Relaxed crystal structures

Y6As5 (C2/m), relaxed in r2SCAN:
{"group": "C2/m", "cell": {"a": 7.079, "b": 12.245, "c": 7.082, "beta": 109.44}, "sites": [["Y", "4i", 0.2451, 0, 0.7544], ["Y", "8j", 0.2461, 0.1697, 0.2479], ["As", "2a", 0, 0, 0], ["As", "4g", 0, 0.3341, 0], ["As", "4h", 0, 0.1667, 0.5]]}

Th6N5 (C2/m), relaxed in r2SCAN:
{"group": "C2/m", "cell": {"a": 6.346, "b": 10.976, "c": 6.333, "beta": 109.58}, "sites": [["Th", "4i", 0.2439, 0, 0.7571], ["Th", "8j", 0.2449, 0.1707, 0.2464], ["N", "2a", 0, 0, 0], ["N", "4g", 0, 0.333, 0], ["N", "4h", 0, 0.1662, 0.5]]}
